Relaxed structures from a DFT study of these cases:
- a Ge dangling bond (backed by two Ge and one O) with added OH near the interface of Al2O3 on Ge(001)
- a Ge dangling bond (backed by two Ge and one O) near the interface of Al2O3 on Ge(001)

They can include metastable forms and reference structures, such as a clean host or a free molecule. Learned potentials proposed many of the starting structures, and made any amorphous part.

A periodic cell (Al52Ge96H4O91), relaxed in HSE06:
243
Lattice="11.3521 0 0 0 11.3521 0 0.9681 0.4424 29.8057" pbc="T T T"
O 8.53 8.751 0.091
Ge 5.011 10.571 0.445
Ge 2.06 1.962 0.534
Ge 4.386 4.236 0.485
Ge 7.468 1.431 0.678
Ge 10.603 4.893 0.746
Ge 1.08 6.559 0.814
Ge 7.469 7.46 0.833
Ge 9.88 9.719 0.866
Ge 3.357 0.333 1.905
Ge 5.978 2.952 1.914
Ge 0.315 3.057 1.933
Ge 3.086 5.761 1.954
Ge 5.848 8.815 1.992
Ge 8.856 5.875 2.107
Ge 0.25 8.498 2.068
Ge 8.787 0.089 2.178
Ge 1.765 10.145 3.22
Ge 4.479 7.275 3.335
Ge 10.295 1.577 3.386
Ge 7.346 4.428 3.365
Ge 4.647 1.618 3.502
Ge 1.775 4.335 3.469
Ge 7.353 10.03 3.54
Ge 10.201 7.258 3.618
Ge 0.379 0.163 4.775
Ge 8.815 3.004 4.776
Ge 5.951 5.88 4.778
Ge 3.099 8.713 4.758
Ge 6.002 0.161 4.906
Ge 3.18 2.976 4.905
Ge 0.333 5.781 4.864
Ge 8.791 8.679 4.971
Ge 10.232 4.397 6.242
Ge 1.717 7.277 6.231
Ge 4.537 10.086 6.236
Ge 10.273 10.138 6.249
Ge 1.75 1.553 6.283
Ge 7.434 1.597 6.268
Ge 4.578 4.458 6.254
Ge 7.364 7.231 6.299
Ge 3.166 0.141 7.688
Ge 8.862 0.193 7.682
Ge 0.302 3.001 7.656
Ge 5.999 3.026 7.663
Ge 8.83 5.818 7.67
Ge 3.15 5.871 7.656
Ge 0.301 8.681 7.66
Ge 5.959 8.693 7.669
Ge 4.585 1.589 9.093
Ge 10.257 1.618 9.1
Ge 1.728 4.437 9.076
Ge 7.43 4.409 9.09
Ge 4.557 7.281 9.079
Ge 10.239 7.256 9.098
Ge 1.726 10.089 9.069
Ge 7.411 10.11 9.077
Ge 6.011 5.866 10.438
Ge 0.351 0.204 10.453
Ge 6.038 0.204 10.525
Ge 3.118 2.984 10.499
Ge 8.825 3 10.529
Ge 11.68 5.852 10.531
Ge 3.131 8.683 10.482
Ge 8.82 8.686 10.508
Ge 4.593 4.441 11.807
Ge 10.253 10.197 11.83
Ge 10.278 4.382 11.936
Ge 7.383 7.247 11.917
Ge 4.543 10.122 11.852
Ge 1.709 1.564 11.977
Ge 7.458 1.597 12.014
Ge 1.739 7.313 11.958
Ge 5.959 3.086 13.3
Ge 3.223 5.824 13.26
Ge 8.846 5.816 13.3
Ge 5.921 8.705 13.258
Ge 11.687 8.888 13.272
Ge 8.981 0.201 13.41
Ge 11.565 2.884 13.438
Ge 3.171 11.487 13.361
Ge 10.188 7.468 14.543
Ge 1.827 4.315 14.609
Ge 7.374 10.131 14.586
Ge 4.657 1.547 14.714
Ge 4.558 7.276 14.73
Ge 7.48 4.35 14.777
Ge 1.71 10.206 14.899
Ge 10.147 1.65 15.157
Ge 0.556 6.134 15.561
Ge 6.455 0.53 15.957
Ge 6.31 6.093 15.988
Ge 8.562 8.616 16.03
Ge 3.107 2.818 16.126
Ge 2.873 8.42 16.114
Ge 7.938 2.497 16.392
Ge 0.587 0.446 16.56
O 1.699 7.077 16.623
O 7.586 7.197 16.643
O 1.755 1.942 17.093
O 11.053 5.682 17.118
H 10.101 5.781 17.212
H 5.96 11.514 17.344
O 6.387 3.151 17.376
O 9.114 9.475 17.412
O 3.582 9.167 17.487
O 3.6 3.568 17.643
O 5.817 5.862 17.714
O 8.695 2.322 18.075
O 11.697 10.982 18.058
O 6.477 9.094 18.167
Al 5.247 4.233 18.395
Al 0.742 6.574 18.445
Al 1.787 3.152 18.593
Al 6.583 7.324 18.602
Al 4.793 9.165 18.687
O 1.658 5.048 18.8
Al 7.03 2.389 18.978
O 1.034 8.183 18.953
Al 8.344 9.329 19.01
O 11.377 3.017 19.053
O 5.774 1.235 19.182
Al 11.646 9.7 19.306
O 8.121 7.543 19.427
O 10.64 6.094 19.519
Al 9.837 2.176 19.581
O 5.052 7.674 19.594
O 6.576 3.921 19.739
O 4.356 4.789 19.821
O 10.024 9.14 19.878
O 4.455 10.372 19.93
O 7.674 10.61 20.055
O 2.491 3.001 20.215
Al 11.153 4.501 20.155
Al 6.009 11.282 20.223
Al 2.689 4.937 20.306
O 8.07 1.839 20.354
Al 9.77 7.412 20.398
O 10.231 0.645 20.574
O 1.342 10.601 20.654
O 9.74 3.644 20.773
Al 5.593 4.409 21.14
O 2.931 6.574 21.083
Al 3.086 10.447 21.079
O 1.073 4.922 21.318
Al 4.508 7.478 21.278
Al 8.52 11.611 21.36
Al 11.614 0.364 21.63
Al 8.343 3.051 21.639
O 5.637 6.106 21.705
O 11.167 7.375 21.774
Al 2.703 2.37 21.857
Al 1.385 6.578 21.945
O 8.756 6.971 21.874
O 3.432 0.625 22.001
O 3.503 8.973 22.01
O 6.242 11.496 21.994
O 4.538 3.28 22.058
O 6.216 8.481 22.135
O 0.957 1.831 22.301
O 7.22 4.178 22.349
Al 7.048 6.954 22.313
O 8.753 1.607 22.592
O 8.477 10.292 22.687
Al 4.883 0.572 23.058
Al 10.031 7.084 23.092
Al 6.739 9.838 23.124
O 11.264 10.836 23.151
O 2.552 3.203 23.49
O 1.72 6.65 23.605
Al 4.271 3.429 23.805
Al 3.845 9.041 23.765
O 5.097 10.356 23.874
Al 0.877 2.648 24.033
O 7.355 6.405 23.979
Al 9.745 10.216 23.97
Al 7.082 4.55 24.109
O 9.983 8.432 24.208
O 4.812 1.802 24.307
Al 8.846 1.797 24.299
O 10.372 5.759 24.25
O 10.277 2.857 24.41
O 4.422 7.574 24.399
O 5.274 4.738 24.533
O 7.355 2.729 24.572
O 2.58 9.992 24.642
Al 1.035 10.875 24.557
Al 12.118 5.889 24.739
O 7.116 9.086 24.85
O 1.3 1.198 25.043
O 9.024 11.527 24.998
O 0.852 4.198 25.177
Al 9.925 4.358 25.386
Al 4.888 6.313 25.444
Al 7.624 7.438 25.39
O 11.219 10.036 25.594
O 8.147 4.673 25.669
Al 5.169 1.443 26.048
Al 10.706 8.23 25.954
O 12.01 6.957 26.148
O 6.572 11.703 26.176
Al 7.299 3.202 26.324
Al 6.405 9.95 26.278
O 9.028 7.611 26.426
Al 3.234 10.127 26.366
O 3.71 0.562 26.454
O 6.323 6.858 26.486
Al 2.107 1.417 26.736
O 2.748 3.074 26.67
O 3.754 5.854 26.727
Al 8.39 11.641 26.728
O 5.662 2.938 26.824
O 8.515 2.108 26.886
Al 0.897 3.808 26.953
O 10.439 4.019 27.043
O 2.749 8.489 26.968
O 4.864 9.59 26.968
O 1.689 10.956 27.226
Al 2.136 6.817 27.271
O 7.899 9.939 27.331
Al 11.259 10.549 27.435
O 11.926 2.135 27.478
Al 3.431 4.334 27.623
O 9.972 11.711 27.582
O 10.695 8.886 27.661
Al 10.131 2.243 27.756
O 1.752 5.067 27.863
Al 8.967 8.648 27.946
Al 6.384 6.817 28.291
Al 3.873 8.603 28.433
O 6.242 5.188 28.896
O 7.99 7.46 28.921
H 5.531 10.514 28.904
O 2.586 1.354 29.026
O 2.545 7.305 28.974
Al 2.13 11.033 28.991
O 5.237 7.782 29.076
H 10.985 5.05 29.181
O 11.768 10.775 29.295
O 9.586 2.585 29.411
O 3.946 3.771 29.378
O 3.284 9.908 29.453
O 7.297 0.751 29.699
